Relaxed structures from a DFT study of an adlayer of NH2 on Al-terminated γ-TiAl(110)

They can include metastable forms and reference structures, such as a clean host or a free molecule. Learned potentials proposed many of the starting structures, and made any amorphous part.

A slab (Al48H12N6Ti36), relaxed in rev-vdW-DF2 with the first 48 atoms held:
102
Lattice="12.1905 0 0 -4.0635 11.2331 0 0 0 25" pbc="T T F"
Al 0 1.404 6
Al 4.064 1.404 6
Al 8.127 1.404 6
Al 0 4.212 6
Al 4.064 4.212 6
Al 8.127 4.212 6
Al 0 7.021 6
Al 4.064 7.021 6
Al 8.127 7.021 6
Al 0 9.829 6
Al 4.064 9.829 6
Al 8.127 9.829 6
Ti 2.032 0 7.404
Ti 6.095 0 7.404
Ti 10.159 0 7.404
Ti 2.032 2.808 7.404
Ti 6.095 2.808 7.404
Ti 10.159 2.808 7.404
Ti -2.032 5.617 7.404
Ti 2.032 5.617 7.404
Ti 6.095 5.617 7.404
Ti -2.032 8.425 7.404
Ti 2.032 8.425 7.404
Ti 6.095 8.425 7.404
Al 0 1.404 8.808
Al 4.064 1.404 8.808
Al 8.127 1.404 8.808
Al 0 4.212 8.808
Al 4.064 4.212 8.808
Al 8.127 4.212 8.808
Al 0 7.021 8.808
Al 4.064 7.021 8.808
Al 8.127 7.021 8.808
Al 0 9.829 8.808
Al 4.064 9.829 8.808
Al 8.127 9.829 8.808
Ti 2.032 0 10.212
Ti 6.095 0 10.212
Ti 10.159 0 10.212
Ti 2.032 2.808 10.212
Ti 6.095 2.808 10.212
Ti 10.159 2.808 10.212
Ti -2.032 5.617 10.212
Ti 2.032 5.617 10.212
Ti 6.095 5.617 10.212
Ti -2.032 8.425 10.212
Ti 2.032 8.425 10.212
Ti 6.095 8.425 10.212
Al 0.013 1.425 11.618
Al 4.046 1.391 11.581
Al 8.137 1.385 11.646
Al 0.008 4.207 11.619
Al 4.06 4.222 11.583
Al 8.118 4.22 11.643
Al -0.007 6.986 11.639
Al 8.145 6.997 11.635
Al 4.062 7.067 11.62
Al -0.027 9.807 11.617
Al 8.154 9.83 11.627
Al 4.075 9.855 11.679
Ti 2.061 2.801 12.889
Ti 6.065 2.787 12.9
Ti 5.984 0.003 12.969
Ti 10.279 0.054 13.021
Ti 10.117 2.844 13.047
Ti 2.093 5.604 12.959
Ti 5.98 5.65 12.992
Ti 1.98 8.449 12.952
Ti 6.178 8.447 12.979
Ti -2.017 11.22 13.035
Ti -1.975 5.538 13.102
Ti -2.022 8.341 13.082
Al 0.098 1.326 14.442
Al 4.03 1.381 14.428
Al 8.076 1.54 14.395
Al 4.022 4.229 14.41
Al 7.781 4.231 14.354
Al 4.013 6.97 14.389
Al 8.087 6.969 14.355
Al 0.022 9.829 14.372
Al 8.143 9.799 14.374
Al 0.117 7.098 14.464
Al 4.077 9.853 14.5
N -1.427 4.253 14.847
Al 0.517 4.277 14.915
H 10.348 3.332 15.157
H 10.243 4.929 15.434
N 8.046 0.154 15.782
N 4.19 2.827 15.83
N 4.117 8.325 15.801
N 0.504 2.579 15.964
N 0.489 5.909 16.051
H 7.185 0.127 16.344
H 1.4 2.26 16.343
H 5.122 2.843 16.265
H 8.853 0.174 16.418
H 1.404 6.174 16.429
H 4.984 8.294 16.354
H 3.318 8.359 16.448
H 3.496 2.863 16.588
H -0.175 2.586 16.739
H -0.189 5.92 16.827

A slab (Al48H16N8Ti36), relaxed in rev-vdW-DF2 with the first 48 atoms held:
108
Lattice="12.1905 0 0 -4.0635 11.2331 0 0 0 25" pbc="T T F"
Al 0 1.404 6
Al 4.064 1.404 6
Al 8.127 1.404 6
Al 0 4.212 6
Al 4.064 4.212 6
Al 8.127 4.212 6
Al 0 7.021 6
Al 4.064 7.021 6
Al 8.127 7.021 6
Al 0 9.829 6
Al 4.064 9.829 6
Al 8.127 9.829 6
Ti 2.032 0 7.404
Ti 6.095 0 7.404
Ti 10.159 0 7.404
Ti 2.032 2.808 7.404
Ti 6.095 2.808 7.404
Ti 10.159 2.808 7.404
Ti -2.032 5.617 7.404
Ti 2.032 5.617 7.404
Ti 6.095 5.617 7.404
Ti -2.032 8.425 7.404
Ti 2.032 8.425 7.404
Ti 6.095 8.425 7.404
Al 0 1.404 8.808
Al 4.064 1.404 8.808
Al 8.127 1.404 8.808
Al 0 4.212 8.808
Al 4.064 4.212 8.808
Al 8.127 4.212 8.808
Al 0 7.021 8.808
Al 4.064 7.021 8.808
Al 8.127 7.021 8.808
Al 0 9.829 8.808
Al 4.064 9.829 8.808
Al 8.127 9.829 8.808
Ti 2.032 0 10.212
Ti 6.095 0 10.212
Ti 10.159 0 10.212
Ti 2.032 2.808 10.212
Ti 6.095 2.808 10.212
Ti 10.159 2.808 10.212
Ti -2.032 5.617 10.212
Ti 2.032 5.617 10.212
Ti 6.095 5.617 10.212
Ti -2.032 8.425 10.212
Ti 2.032 8.425 10.212
Ti 6.095 8.425 10.212
Al 4.06 1.402 11.569
Al 8.11 1.422 11.648
Al 0.022 4.165 11.632
Al 4.054 4.241 11.582
Al 0.009 6.973 11.596
Al 4.062 7.082 11.613
Al 0 9.816 11.576
Al 4.054 9.847 11.626
Al 0.003 1.391 11.671
Al 8.116 4.221 11.675
Al 8.139 6.993 11.651
Al 8.145 9.841 11.668
Ti 2.1 2.784 12.939
Ti 2.064 5.636 12.923
Ti 1.97 8.473 12.943
Ti -1.943 11.203 12.936
Ti 6.034 0.027 12.966
Ti 10.099 0.027 13.001
Ti 5.96 2.843 12.993
Ti -1.952 8.316 12.953
Ti 6.154 8.468 13.007
Ti 10.161 2.8 13.096
Ti -1.914 5.492 13.104
Ti 5.939 5.702 13.063
Al 4.043 1.394 14.338
Al 3.977 4.234 14.344
Al 7.843 4.247 14.319
Al 0.009 9.826 14.349
Al 8.014 1.565 14.43
Al 8.144 6.925 14.44
Al 3.937 7.007 14.417
Al 0.129 7.106 14.437
Al 0.178 1.299 14.555
Al 3.733 9.914 14.813
N 5.71 9.921 14.763
N -1.393 4.236 14.869
Al 0.539 4.391 14.89
Al -3.019 9.423 15.017
H 6.129 9.023 15.118
H 10.442 3.294 15.188
H 6.171 10.684 15.287
H 10.229 4.884 15.439
N 0.678 2.73 15.912
N 3.672 8.281 15.948
N -3.594 11.038 15.946
N 7.693 0.299 15.955
N 0.478 5.985 16.081
H 1.642 2.527 16.204
N 8.51 7.959 16.177
H 6.747 0.482 16.312
H 2.734 8.158 16.348
H 1.278 0.137 16.49
H 1.389 6.227 16.484
H 7.835 10.927 16.633
H 9.263 7.509 16.71
H 4.351 8.247 16.722
H 8.343 0.343 16.752
H 0.085 2.735 16.756
H -0.207 5.958 16.849
H 7.726 8.098 16.831

A slab (Al48H16N8Ti36), relaxed in rev-vdW-DF2 with the first 48 atoms held:
108
Lattice="12.1905 0 0 -4.0635 11.2331 0 0 0 25" pbc="T T F"
Al 0 1.404 6
Al 4.064 1.404 6
Al 8.127 1.404 6
Al 0 4.212 6
Al 4.064 4.212 6
Al 8.127 4.212 6
Al 0 7.021 6
Al 4.064 7.021 6
Al 8.127 7.021 6
Al 0 9.829 6
Al 4.064 9.829 6
Al 8.127 9.829 6
Ti 2.032 0 7.404
Ti 6.095 0 7.404
Ti 10.159 0 7.404
Ti 2.032 2.808 7.404
Ti 6.095 2.808 7.404
Ti 10.159 2.808 7.404
Ti -2.032 5.617 7.404
Ti 2.032 5.617 7.404
Ti 6.095 5.617 7.404
Ti -2.032 8.425 7.404
Ti 2.032 8.425 7.404
Ti 6.095 8.425 7.404
Al 0 1.404 8.808
Al 4.064 1.404 8.808
Al 8.127 1.404 8.808
Al 0 4.212 8.808
Al 4.064 4.212 8.808
Al 8.127 4.212 8.808
Al 0 7.021 8.808
Al 4.064 7.021 8.808
Al 8.127 7.021 8.808
Al 0 9.829 8.808
Al 4.064 9.829 8.808
Al 8.127 9.829 8.808
Ti 2.032 0 10.212
Ti 6.095 0 10.212
Ti 10.159 0 10.212
Ti 2.032 2.808 10.212
Ti 6.095 2.808 10.212
Ti 10.159 2.808 10.212
Ti -2.032 5.617 10.212
Ti 2.032 5.617 10.212
Ti 6.095 5.617 10.212
Ti -2.032 8.425 10.212
Ti 2.032 8.425 10.212
Ti 6.095 8.425 10.212
Al -0.003 1.411 11.612
Al 4.056 1.416 11.616
Al 8.132 1.362 11.628
Al 4.084 4.21 11.633
Al 8.114 4.194 11.611
Al 0.014 7.007 11.628
Al 4.067 7.036 11.623
Al 8.113 7.025 11.599
Al -0.006 9.825 11.635
Al 4.062 9.843 11.625
Al 8.141 9.825 11.609
Al -0.014 4.247 11.651
Ti 1.996 2.831 12.891
Ti 6.085 8.424 12.926
Ti 2.019 0.01 13.039
Ti 6.017 0.005 12.998
Ti 6.165 2.737 13.002
Ti 10.124 2.797 12.954
Ti 6.109 5.607 13.043
Ti 10.056 5.632 12.956
Ti 2.124 5.66 13.001
Ti -1.991 8.407 12.954
Ti 6.18 11.189 12.986
Ti 2.053 8.508 13.065
Al -0.064 7.107 14.342
Al 0.01 1.339 14.395
Al 3.966 1.366 14.408
Al 8.206 1.476 14.426
Al 4.033 4.219 14.401
Al 8.151 4.202 14.369
Al 8.105 6.994 14.426
Al 8.139 9.834 14.443
Al 0.019 4.213 14.505
Al 4.129 6.939 14.457
N 2.427 9.823 14.764
Al 4.399 9.745 14.862
Al -0.71 9.83 14.871
H 2.155 10.844 14.975
H 1.863 9.373 15.508
N -0.028 2.689 15.825
N 4.111 2.8 15.807
N -0.055 5.76 15.778
N 8.52 0.188 15.933
N 8.203 8.413 15.854
N 4.365 8.148 16.043
H 9.455 0.379 16.31
H 5.006 2.793 16.313
H -0.898 2.706 16.373
H -0.903 5.742 16.361
H 0.769 5.787 16.392
H 9.086 8.409 16.382
H 0.762 2.673 16.483
H 3.351 2.829 16.498
H 5.234 7.897 16.524
H 7.432 8.437 16.533
N -0.089 9.675 16.609
H 7.849 0.215 16.715
H 3.612 8.142 16.744
H -0.168 8.808 17.141
H -0.067 10.462 17.259

A slab (Al48H16N8Ti36), relaxed in rev-vdW-DF2 with the first 48 atoms held:
108
Lattice="12.1905 0 0 -4.0635 11.2331 0 0 0 25" pbc="T T F"
Al 0 1.404 6
Al 4.064 1.404 6
Al 8.127 1.404 6
Al 0 4.212 6
Al 4.064 4.212 6
Al 8.127 4.212 6
Al 0 7.021 6
Al 4.064 7.021 6
Al 8.127 7.021 6
Al 0 9.829 6
Al 4.064 9.829 6
Al 8.127 9.829 6
Ti 2.032 0 7.404
Ti 6.095 0 7.404
Ti 10.159 0 7.404
Ti 2.032 2.808 7.404
Ti 6.095 2.808 7.404
Ti 10.159 2.808 7.404
Ti -2.032 5.617 7.404
Ti 2.032 5.617 7.404
Ti 6.095 5.617 7.404
Ti -2.032 8.425 7.404
Ti 2.032 8.425 7.404
Ti 6.095 8.425 7.404
Al 0 1.404 8.808
Al 4.064 1.404 8.808
Al 8.127 1.404 8.808
Al 0 4.212 8.808
Al 4.064 4.212 8.808
Al 8.127 4.212 8.808
Al 0 7.021 8.808
Al 4.064 7.021 8.808
Al 8.127 7.021 8.808
Al 0 9.829 8.808
Al 4.064 9.829 8.808
Al 8.127 9.829 8.808
Ti 2.032 0 10.212
Ti 6.095 0 10.212
Ti 10.159 0 10.212
Ti 2.032 2.808 10.212
Ti 6.095 2.808 10.212
Ti 10.159 2.808 10.212
Ti -2.032 5.617 10.212
Ti 2.032 5.617 10.212
Ti 6.095 5.617 10.212
Ti -2.032 8.425 10.212
Ti 2.032 8.425 10.212
Ti 6.095 8.425 10.212
Al 0.006 1.404 11.633
Al 4.056 1.4 11.57
Al 0.016 4.186 11.615
Al 4.057 4.231 11.59
Al 0.028 6.971 11.593
Al 4.046 7.064 11.598
Al 0.009 9.814 11.579
Al 4.058 9.879 11.612
Al 8.138 1.421 11.664
Al 8.112 4.226 11.69
Al 8.12 7.024 11.69
Al 8.124 9.774 11.67
Ti 6.057 0.027 12.89
Ti 2.087 2.795 12.923
Ti 2.061 5.603 12.921
Ti 1.998 8.465 12.941
Ti -2.012 11.188 12.896
Ti 5.948 2.825 13.017
Ti -1.83 8.303 12.981
Ti 10.271 0.019 13.068
Ti 10.208 2.826 13.095
Ti -1.942 5.52 13.104
Ti 5.918 5.713 13.07
Ti 5.936 8.524 13.059
Al 7.832 4.259 14.335
Al 4.026 1.392 14.401
Al 8.024 1.564 14.406
Al 3.967 4.205 14.356
Al 8.133 6.944 14.397
Al 0.048 9.801 14.416
Al 8.534 9.802 14.416
Al 0.182 1.286 14.466
Al 3.883 6.975 14.478
Al 0.165 7.057 14.473
N 5.539 9.777 14.841
N -1.382 4.176 14.886
Al 0.549 4.209 14.925
Al 3.573 9.777 14.882
H 5.936 10.716 15.14
H 10.346 3.326 15.281
H 10.299 4.95 15.357
H 5.972 9.122 15.501
N 8.283 8.396 15.81
N -0.123 11.21 15.847
N 7.645 0.26 15.896
N 0.6 2.532 16
N 0.553 5.847 16.059
N 3.548 8.183 16.08
H 6.738 0.555 16.271
H 1.536 2.301 16.349
H 9.185 8.295 16.295
H -1.045 11.161 16.301
H 1.478 6.054 16.45
H 2.61 8.006 16.455
H 7.558 8.441 16.541
H 0.589 11.221 16.589
H 8.317 0.277 16.677
H -0.046 2.527 16.803
H -0.12 5.835 16.838
H 4.208 8.154 16.87

A slab (Al48H16N8Ti36), relaxed in rev-vdW-DF2 with the first 48 atoms held:
108
Lattice="12.1905 0 0 -4.0635 11.2331 0 0 0 25" pbc="T T F"
Al 0 1.404 6
Al 4.064 1.404 6
Al 8.127 1.404 6
Al 0 4.212 6
Al 4.064 4.212 6
Al 8.127 4.212 6
Al 0 7.021 6
Al 4.064 7.021 6
Al 8.127 7.021 6
Al 0 9.829 6
Al 4.064 9.829 6
Al 8.127 9.829 6
Ti 2.032 0 7.404
Ti 6.095 0 7.404
Ti 10.159 0 7.404
Ti 2.032 2.808 7.404
Ti 6.095 2.808 7.404
Ti 10.159 2.808 7.404
Ti -2.032 5.617 7.404
Ti 2.032 5.617 7.404
Ti 6.095 5.617 7.404
Ti -2.032 8.425 7.404
Ti 2.032 8.425 7.404
Ti 6.095 8.425 7.404
Al 0 1.404 8.808
Al 4.064 1.404 8.808
Al 8.127 1.404 8.808
Al 0 4.212 8.808
Al 4.064 4.212 8.808
Al 8.127 4.212 8.808
Al 0 7.021 8.808
Al 4.064 7.021 8.808
Al 8.127 7.021 8.808
Al 0 9.829 8.808
Al 4.064 9.829 8.808
Al 8.127 9.829 8.808
Ti 2.032 0 10.212
Ti 6.095 0 10.212
Ti 10.159 0 10.212
Ti 2.032 2.808 10.212
Ti 6.095 2.808 10.212
Ti 10.159 2.808 10.212
Ti -2.032 5.617 10.212
Ti 2.032 5.617 10.212
Ti 6.095 5.617 10.212
Ti -2.032 8.425 10.212
Ti 2.032 8.425 10.212
Ti 6.095 8.425 10.212
Al 0 1.404 11.624
Al 4.071 1.395 11.619
Al 8.12 1.413 11.618
Al 0.007 4.203 11.619
Al 4.057 4.221 11.619
Al 8.127 4.213 11.624
Al -0.007 7.029 11.618
Al 4.064 7.021 11.624
Al 8.134 7.012 11.619
Al 0 9.829 11.624
Al 4.071 9.82 11.619
Al 8.12 9.838 11.618
Ti 2.032 0 12.932
Ti 10.159 2.808 12.932
Ti 6.096 5.616 12.932
Ti 2.032 8.425 12.932
Ti 10.114 0.016 12.985
Ti 2.077 2.792 12.984
Ti 6.051 2.825 12.985
Ti -1.986 5.6 12.984
Ti 1.987 5.633 12.985
Ti -2.076 8.441 12.985
Ti 6.141 8.409 12.984
Ti 2.077 11.217 12.984
Al 8.135 1.347 14.415
Al 4.055 1.461 14.414
Al 4.072 4.155 14.414
Al -0.01 4.27 14.414
Al 0.008 6.964 14.415
Al 8.118 7.078 14.414
Al 8.135 9.772 14.414
Al 4.055 9.886 14.414
Al -0.001 1.404 14.595
Al 8.126 4.213 14.595
Al 4.063 7.02 14.595
Al -0.001 9.829 14.596
N 4.114 0.145 15.882
N 8.091 2.663 15.883
N 0.056 2.953 15.882
N 4.027 5.471 15.883
N 8.18 5.762 15.882
N -0.04 8.28 15.884
N 4.114 8.57 15.882
N 8.09 11.088 15.883
H 4.994 0.167 16.415
H 7.22 2.641 16.43
H 0.939 2.975 16.409
H 3.156 5.449 16.43
H 9.062 5.784 16.412
H -0.913 8.257 16.428
H 4.994 8.592 16.414
H 7.218 11.066 16.43
H 8.882 2.633 16.541
H 4.818 5.441 16.54
H 0.749 8.249 16.544
H -3.31 11.057 16.541
H 3.333 0.176 16.552
H -0.72 2.984 16.557
H 7.402 5.793 16.554
H 3.333 8.6 16.552

A slab (Al48H24N12Ti36), relaxed in rev-vdW-DF2 with the first 48 atoms held:
120
Lattice="12.1905 0 0 -4.0635 11.2331 0 0 0 25" pbc="T T F"
Al 0 1.404 6
Al 4.064 1.404 6
Al 8.127 1.404 6
Al 0 4.212 6
Al 4.064 4.212 6
Al 8.127 4.212 6
Al 0 7.021 6
Al 4.064 7.021 6
Al 8.127 7.021 6
Al 0 9.829 6
Al 4.064 9.829 6
Al 8.127 9.829 6
Ti 2.032 0 7.404
Ti 6.095 0 7.404
Ti 10.159 0 7.404
Ti 2.032 2.808 7.404
Ti 6.095 2.808 7.404
Ti 10.159 2.808 7.404
Ti -2.032 5.617 7.404
Ti 2.032 5.617 7.404
Ti 6.095 5.617 7.404
Ti -2.032 8.425 7.404
Ti 2.032 8.425 7.404
Ti 6.095 8.425 7.404
Al 0 1.404 8.808
Al 4.064 1.404 8.808
Al 8.127 1.404 8.808
Al 0 4.212 8.808
Al 4.064 4.212 8.808
Al 8.127 4.212 8.808
Al 0 7.021 8.808
Al 4.064 7.021 8.808
Al 8.127 7.021 8.808
Al 0 9.829 8.808
Al 4.064 9.829 8.808
Al 8.127 9.829 8.808
Ti 2.032 0 10.212
Ti 6.095 0 10.212
Ti 10.159 0 10.212
Ti 2.032 2.808 10.212
Ti 6.095 2.808 10.212
Ti 10.159 2.808 10.212
Ti -2.032 5.617 10.212
Ti 2.032 5.617 10.212
Ti 6.095 5.617 10.212
Ti -2.032 8.425 10.212
Ti 2.032 8.425 10.212
Ti 6.095 8.425 10.212
Al 4.084 1.436 11.586
Al 8.094 1.404 11.596
Al -0.012 4.16 11.637
Al 8.123 4.217 11.627
Al 4.076 4.266 11.638
Al -0.008 6.98 11.583
Al 8.151 7.032 11.594
Al 0.01 9.832 11.577
Al 4.039 9.802 11.638
Al -0.006 1.386 11.667
Al 4.068 7.038 11.678
Al 8.14 9.86 11.661
Ti 2.135 0.013 12.937
Ti 2.095 2.805 12.942
Ti 1.968 5.594 12.934
Ti -1.979 8.381 12.909
Ti 6.061 0.033 12.958
Ti 10.091 2.728 13.008
Ti 6.052 2.919 13.049
Ti 10.186 5.536 13.04
Ti 6.18 5.731 13.032
Ti 1.939 8.414 12.956
Ti 6.172 8.448 13.009
Ti 5.99 11.224 12.986
Al 0.019 9.823 14.331
Al 4.059 1.313 14.409
Al 8.005 1.489 14.38
Al 0.021 7.091 14.398
Al 8.228 7.059 14.407
Al 0.156 1.323 14.524
Al 3.854 7.013 14.54
Al 8.122 4.253 14.59
N 5.732 9.925 14.745
Al 3.761 3.973 14.804
N 5.77 4.241 14.774
N 10.476 4.205 14.757
Al 0.29 4.409 14.784
Al 3.753 10.053 14.795
H 10.375 3.129 14.927
H 5.812 5.314 14.949
Al -2.981 9.506 15.008
H 6.101 8.986 15.074
H 6.231 10.624 15.313
H 6.171 3.928 15.675
H 10.078 4.512 15.667
N 0.36 2.798 15.916
N 3.594 8.471 15.907
N 7.808 0.389 16.046
N 3.668 5.553 15.95
N -3.65 11.081 15.953
N 3.982 2.407 16.087
N 0.086 5.979 16.071
N 8.627 8.01 16.192
H 2.636 8.371 16.266
H 1.273 2.698 16.371
H 2.754 5.668 16.396
H 1.201 0.2 16.516
H 6.887 0.539 16.473
N 8.177 4.269 16.482
H 7.775 10.937 16.632
H 3.205 2.149 16.704
H 4.825 2.422 16.678
H -0.348 2.774 16.667
H 4.371 5.599 16.704
H -0.751 5.949 16.67
H 0.864 6.244 16.684
H 9.409 7.564 16.687
H 4.236 8.443 16.714
H 8.515 0.409 16.795
H 7.875 8.154 16.88
H 8.251 3.436 17.069
H 7.903 5.069 17.054

A slab (Al48H24N12Ti36), relaxed in rev-vdW-DF2 with the first 48 atoms held:
120
Lattice="12.1905 0 0 -4.0635 11.2331 0 0 0 25" pbc="T T F"
Al 0 1.404 6
Al 4.064 1.404 6
Al 8.127 1.404 6
Al 0 4.212 6
Al 4.064 4.212 6
Al 8.127 4.212 6
Al 0 7.021 6
Al 4.064 7.021 6
Al 8.127 7.021 6
Al 0 9.829 6
Al 4.064 9.829 6
Al 8.127 9.829 6
Ti 2.032 0 7.404
Ti 6.095 0 7.404
Ti 10.159 0 7.404
Ti 2.032 2.808 7.404
Ti 6.095 2.808 7.404
Ti 10.159 2.808 7.404
Ti -2.032 5.617 7.404
Ti 2.032 5.617 7.404
Ti 6.095 5.617 7.404
Ti -2.032 8.425 7.404
Ti 2.032 8.425 7.404
Ti 6.095 8.425 7.404
Al 0 1.404 8.808
Al 4.064 1.404 8.808
Al 8.127 1.404 8.808
Al 0 4.212 8.808
Al 4.064 4.212 8.808
Al 8.127 4.212 8.808
Al 0 7.021 8.808
Al 4.064 7.021 8.808
Al 8.127 7.021 8.808
Al 0 9.829 8.808
Al 4.064 9.829 8.808
Al 8.127 9.829 8.808
Ti 2.032 0 10.212
Ti 6.095 0 10.212
Ti 10.159 0 10.212
Ti 2.032 2.808 10.212
Ti 6.095 2.808 10.212
Ti 10.159 2.808 10.212
Ti -2.032 5.617 10.212
Ti 2.032 5.617 10.212
Ti 6.095 5.617 10.212
Ti -2.032 8.425 10.212
Ti 2.032 8.425 10.212
Ti 6.095 8.425 10.212
Al -0.006 1.384 11.62
Al 4.059 1.421 11.608
Al 8.135 1.417 11.631
Al 0 4.186 11.626
Al 4.062 4.224 11.613
Al 8.126 4.237 11.646
Al -0.001 6.998 11.575
Al 4.066 7.016 11.603
Al 8.131 7.015 11.65
Al -0.002 9.826 11.588
Al 8.137 9.8 11.641
Al 4.065 9.855 11.637
Ti 6.032 0.03 12.923
Ti 2.032 2.808 12.944
Ti 6.085 2.843 12.937
Ti 2.006 5.622 12.949
Ti -1.966 8.364 12.94
Ti 2.024 8.393 12.882
Ti -2.003 11.199 12.912
Ti -1.97 5.593 13
Ti 6.055 5.67 12.964
Ti 6.051 8.428 12.98
Ti 10.134 2.823 13.068
Ti 6.145 11.207 13.073
Al 8.008 1.308 14.4
Al 0.158 1.488 14.375
Al 0.071 6.905 14.377
Al 4.038 1.357 14.51
Al 4.06 4.286 14.546
Al 8.152 7.018 14.531
Al 3.555 9.904 14.488
Al 4.005 7.215 14.584
Al 0.007 9.652 14.568
Al 7.807 4 14.836
N 9.786 4.116 14.766
Al 0.687 4.202 14.797
N 6.563 9.902 14.769
Al 8.539 10.034 14.823
H 10.065 5.134 14.983
H 6.296 8.889 14.991
H 10.338 3.641 15.499
H 6.031 10.462 15.452
N 3.958 2.813 15.84
N 7.731 5.615 15.93
N 3.882 5.753 15.884
N 0.137 8.11 15.933
N 8.601 8.422 15.925
N 0.107 11.12 15.856
N 3.958 8.777 16.025
N 0.342 0.384 16.054
N 7.852 2.426 16.063
H 2.965 5.685 16.348
H 6.8 5.838 16.296
H -2.66 8.178 16.28
H 1.01 11.15 16.35
H 3.073 2.85 16.366
H 1.025 8.099 16.45
H 1.215 0.627 16.533
H 4.725 2.809 16.525
H 6.984 2.2 16.559
N 0.276 4.155 16.602
H 4.596 5.736 16.625
H -0.616 8.082 16.632
H 4.806 8.892 16.594
H -0.636 11.119 16.569
H 8.619 2.395 16.749
H 8.384 5.603 16.727
H 7.961 8.434 16.733
H 3.176 8.706 16.687
H 11.779 0.4 16.756
H 0.235 3.311 17.173
H 0.074 4.97 17.182

A slab (Al48H24N12Ti36), relaxed in rev-vdW-DF2 with the first 48 atoms held:
120
Lattice="12.1905 0 0 -4.0635 11.2331 0 0 0 25" pbc="T T F"
Al 0 1.404 6
Al 4.064 1.404 6
Al 8.127 1.404 6
Al 0 4.212 6
Al 4.064 4.212 6
Al 8.127 4.212 6
Al 0 7.021 6
Al 4.064 7.021 6
Al 8.127 7.021 6
Al 0 9.829 6
Al 4.064 9.829 6
Al 8.127 9.829 6
Ti 2.032 0 7.404
Ti 6.095 0 7.404
Ti 10.159 0 7.404
Ti 2.032 2.808 7.404
Ti 6.095 2.808 7.404
Ti 10.159 2.808 7.404
Ti -2.032 5.617 7.404
Ti 2.032 5.617 7.404
Ti 6.095 5.617 7.404
Ti -2.032 8.425 7.404
Ti 2.032 8.425 7.404
Ti 6.095 8.425 7.404
Al 0 1.404 8.808
Al 4.064 1.404 8.808
Al 8.127 1.404 8.808
Al 0 4.212 8.808
Al 4.064 4.212 8.808
Al 8.127 4.212 8.808
Al 0 7.021 8.808
Al 4.064 7.021 8.808
Al 8.127 7.021 8.808
Al 0 9.829 8.808
Al 4.064 9.829 8.808
Al 8.127 9.829 8.808
Ti 2.032 0 10.212
Ti 6.095 0 10.212
Ti 10.159 0 10.212
Ti 2.032 2.808 10.212
Ti 6.095 2.808 10.212
Ti 10.159 2.808 10.212
Ti -2.032 5.617 10.212
Ti 2.032 5.617 10.212
Ti 6.095 5.617 10.212
Ti -2.032 8.425 10.212
Ti 2.032 8.425 10.212
Ti 6.095 8.425 10.212
Al 0.001 1.392 11.599
Al 4.063 1.438 11.612
Al 8.131 1.404 11.628
Al -0.011 4.198 11.63
Al 4.075 4.207 11.623
Al 8.133 4.219 11.632
Al -0.007 6.995 11.587
Al 4.063 7.006 11.617
Al 8.126 7.043 11.648
Al 0.004 9.849 11.599
Al 4.052 9.822 11.64
Al 8.144 9.823 11.62
Ti 6.068 0.02 12.893
Ti 2.061 0.063 12.935
Ti 6.119 2.83 12.933
Ti 1.981 8.324 12.933
Ti -1.982 8.464 12.913
Ti 10.175 2.747 12.989
Ti 2.005 2.819 12.988
Ti 2.049 5.533 13.043
Ti -2.021 5.615 12.951
Ti 6.092 5.659 12.967
Ti 6.073 8.463 13.031
Ti 6.123 11.198 12.98
Al -0.005 1.535 14.391
Al -0.105 6.927 14.352
Al 4.078 7.112 14.428
Al 8.044 1.217 14.545
Al 4.151 1.402 14.531
Al 8.118 4.147 14.536
Al 8.23 7.086 14.523
Al 3.51 9.717 14.514
Al 0.012 9.642 14.565
Al -0.685 4.219 14.807
N 2.41 4.277 14.754
N 6.565 9.959 14.754
Al 8.536 10.051 14.818
Al 4.383 4.43 14.854
H 2.163 3.247 14.961
H 6.137 9.087 15.163
H 6.102 10.754 15.231
H 1.835 4.717 15.495
N 8.194 5.611 15.84
N 0.033 11.132 15.843
N 8.238 2.662 15.862
N 4.468 2.817 15.949
N 0.137 8.099 15.928
N 0.314 0.421 16.029
N 8.598 8.485 15.953
N 3.921 10.88 16.017
N 4.258 5.997 16.089
H 9.164 2.657 16.312
H 1.079 8.037 16.338
H -2.674 8.254 16.345
H 1.196 0.73 16.449
H 5.388 2.622 16.357
H 9.049 5.562 16.412
H -0.802 11.13 16.444
H 7.39 5.63 16.48
H 0.848 11.116 16.473
H 7.538 2.717 16.614
N -0.162 4.32 16.584
H 5.109 6.266 16.592
H 3.1 11.03 16.616
H 3.784 2.801 16.721
H -0.543 8.098 16.701
H 7.921 8.466 16.729
H 4.709 10.716 16.659
H 11.799 0.386 16.78
H 3.485 5.981 16.769
H -0.194 5.176 17.139
H -0.041 3.518 17.203
